Relaxed structures: Pm-3m Ca3SnO(110) on Fd-3m Si(110)

2 cells of Ca3SnO(110) on 3 of Si(110), with [1-10] along [1-1-2]; the film is strained by −2.2% and −2.2% in the plane and +1.2% along its normal. The learned potential PET-MAD placed the film on the substrate, for up to three pairs of terminations. DFT then relaxed up to 6 Å on each side of the interface, with the rest of the substrate held and the rest of the film rigid, and the same atoms of each slab alone.

The interface (42 Ca, 6 H, 14 O, 72 Si and 14 Sn atoms), relaxed in r2SCAN+rVV10:
148
Lattice="3.8403 5.431 0 -7.6806 5.431 0 0 0 60.48" pbc="T T F"
H 0.008 2.223 6.667
H -5.749 4.58 6.667
H -1.909 4.58 6.667
H 1.932 4.58 6.667
H -3.832 7.654 6.667
H 0.008 7.654 6.667
Si 0.008 1.355 7.883
Si -5.753 5.451 7.882
Si -1.913 5.451 7.882
Si 1.927 5.451 7.882
Si -3.832 6.786 7.883
Si 0.008 6.786 7.883
Si -3.835 2.723 9.783
Si 0.006 2.723 9.783
Si -5.754 4.077 9.781
Si -1.914 4.077 9.781
Si 1.927 4.077 9.781
Si -3.835 8.154 9.783
Si 0.004 1.359 11.695
Si -5.758 5.435 11.696
Si -1.918 5.435 11.696
Si 1.922 5.435 11.696
Si -3.836 6.79 11.695
Si 0.004 6.79 11.695
Si -3.84 2.716 13.61
Si 0 2.716 13.61
Si -5.76 4.073 13.61
Si -1.92 4.073 13.61
Si 1.92 4.073 13.61
Si -3.84 8.146 13.61
Si 0 1.358 15.53
Si -5.76 5.431 15.53
Si -1.92 5.431 15.53
Si 1.92 5.431 15.53
Si -3.84 6.789 15.53
Si 0 6.789 15.53
Si -3.84 2.716 17.45
Si 0 2.716 17.45
Si -5.76 4.073 17.45
Si -1.92 4.073 17.45
Si 1.92 4.073 17.45
Si -3.84 8.146 17.45
Si 0 1.358 19.37
Si -5.76 5.431 19.37
Si -1.92 5.431 19.37
Si 1.92 5.431 19.37
Si -3.84 6.789 19.37
Si 0 6.789 19.37
Si -3.84 2.716 21.29
Si 0 2.716 21.29
Si -5.76 4.073 21.29
Si -1.92 4.073 21.29
Si 1.92 4.073 21.29
Si -3.84 8.146 21.29
Si 0 1.358 23.21
Si -5.76 5.431 23.21
Si -1.92 5.431 23.21
Si 1.92 5.431 23.21
Si -3.84 6.789 23.21
Si 0 6.789 23.21
Si -0.015 2.696 25.126
Si 1.905 4.05 25.113
Si -1.923 4.076 25.116
Si -3.834 8.139 25.131
Si -3.853 2.728 25.176
Si -5.764 4.085 25.177
Si 1.853 5.568 26.927
Si -1.908 5.434 27.021
Si -3.851 6.771 27.036
Si 0.031 1.347 27.051
Si -5.746 5.392 27.169
Si -0.061 6.896 27.192
Si 1.823 3.585 28.086
Si -1.799 4.105 28.917
Si -3.895 8.251 28.903
Si 0.007 2.63 29.042
Si -3.692 2.8 29.255
Si -5.78 4.144 29.25
Ca 2.609 5.643 29.969
Ca -2.139 6.637 30.285
Ca -5.343 7.107 31.336
Ca -1.125 4.096 31.784
Sn 0.565 7.049 31.826
Sn -3.025 9.655 31.85
O -3.078 5.726 32.028
O 0.766 2.956 32.216
Ca -4.09 4.388 33.439
Ca 1.734 4.321 33.544
Ca -0.141 1.597 33.606
Ca -2.225 7.008 33.608
Sn -1.16 4.359 35.318
O 2.683 5.711 35.29
Ca 0.744 7.105 35.266
O -1.171 8.435 35.322
Ca -3.055 9.785 35.342
Sn -4.998 7.088 35.351
Ca -0.201 1.651 37.001
Ca -4.041 4.366 37.001
Ca 1.72 4.366 37.001
Ca -2.121 7.082 37.001
O 0.759 3.009 38.722
Ca -1.161 4.366 38.722
O -3.081 5.724 38.722
Ca -5.001 7.082 38.722
Sn 0.759 7.082 38.722
Sn -3.081 9.797 38.722
Ca -0.201 1.651 40.442
Ca -4.041 4.366 40.442
Ca 1.72 4.366 40.442
Ca -2.121 7.082 40.442
Sn -1.161 4.366 42.163
O 2.68 5.724 42.163
Sn -5.001 7.082 42.163
Ca 0.759 7.082 42.163
O -1.161 8.44 42.163
Ca -3.081 9.797 42.163
Ca -0.201 1.651 43.883
Ca -4.041 4.366 43.883
Ca 1.72 4.366 43.883
Ca -2.121 7.082 43.883
O 0.759 3.009 45.604
Ca -1.161 4.366 45.604
O -3.081 5.724 45.604
Ca -5.001 7.082 45.604
Sn 0.759 7.082 45.604
Sn -3.081 9.797 45.604
Ca -0.201 1.651 47.324
Ca -4.041 4.366 47.324
Ca 1.72 4.366 47.324
Ca -2.121 7.082 47.324
Sn -1.179 4.342 49.012
O 2.678 5.723 49.004
Sn -5.02 7.058 49.012
Ca 0.773 7.103 49.035
O -1.163 8.439 49.004
Ca -3.068 9.819 49.035
Ca 1.676 4.308 50.629
Ca -2.164 7.023 50.629
Ca -0.232 1.606 50.917
Ca -4.073 4.322 50.917
Sn 0.729 7.042 52.4
Sn -3.112 9.758 52.4
O 0.864 3.164 52.475
O -2.977 5.88 52.475
Ca -1.229 4.274 52.561
Ca -5.069 6.99 52.561
Ca 1.918 4.655 53.847
Ca -1.922 7.371 53.847

The strained slab of Pm-3m Ca3SnO(110) alone (42 Ca, 14 O and 14 Sn atoms), relaxed in r2SCAN+rVV10:
70
Lattice="3.8403 5.431 0 -7.6806 5.431 0 0 0 38.4" pbc="T T F"
Ca 1.879 4.687 7.539
Ca -1.962 7.401 7.54
Ca -1.278 4.293 8.829
Ca -5.12 7.01 8.829
O 0.824 3.194 8.905
O -3.017 5.908 8.905
Sn 0.678 7.061 8.986
Sn -3.162 9.777 8.986
Ca -0.277 1.636 10.468
Ca -4.117 4.353 10.464
Ca 1.625 4.325 10.732
Ca -2.216 7.04 10.732
Sn -1.235 4.352 12.323
Sn -5.076 7.068 12.322
Ca 0.716 7.112 12.339
Ca -3.124 9.827 12.339
O 2.626 5.74 12.351
O -1.215 8.455 12.352
Ca -0.256 1.663 14.039
Ca -4.096 4.379 14.039
Ca 1.665 4.379 14.039
Ca -2.176 7.094 14.039
O 0.704 3.021 15.759
Ca -1.216 4.379 15.759
O -3.136 5.737 15.759
Ca -5.056 7.094 15.759
Sn 0.704 7.094 15.759
Sn -3.136 9.81 15.759
Ca -0.256 1.663 17.48
Ca -4.096 4.379 17.48
Ca 1.665 4.379 17.48
Ca -2.176 7.094 17.48
Sn -1.216 4.379 19.2
O 2.625 5.736 19.2
Sn -5.056 7.094 19.2
Ca 0.704 7.094 19.2
O -1.216 8.452 19.2
Ca -3.136 9.81 19.2
Ca -0.256 1.663 20.921
Ca -4.096 4.379 20.921
Ca 1.665 4.379 20.921
Ca -2.176 7.094 20.921
O 0.704 3.021 22.641
Ca -1.216 4.379 22.641
O -3.136 5.737 22.641
Ca -5.056 7.094 22.641
Sn 0.704 7.094 22.641
Sn -3.136 9.81 22.641
Ca -0.256 1.663 24.362
Ca -4.096 4.379 24.362
Ca 1.665 4.379 24.362
Ca -2.176 7.094 24.362
Sn -1.234 4.355 26.05
O 2.623 5.736 26.042
Sn -5.075 7.07 26.05
O -1.218 8.451 26.042
Ca 0.718 7.116 26.073
Ca -3.122 9.831 26.073
Ca 1.621 4.32 27.666
Ca -2.219 7.036 27.666
Ca -0.287 1.618 27.954
Ca -4.128 4.334 27.954
Sn 0.674 7.055 29.438
Sn -3.167 9.77 29.438
O 0.809 3.177 29.512
O -3.032 5.892 29.512
Ca -1.284 4.287 29.598
Ca -5.124 7.002 29.598
Ca 1.863 4.668 30.885
Ca -1.977 7.383 30.885
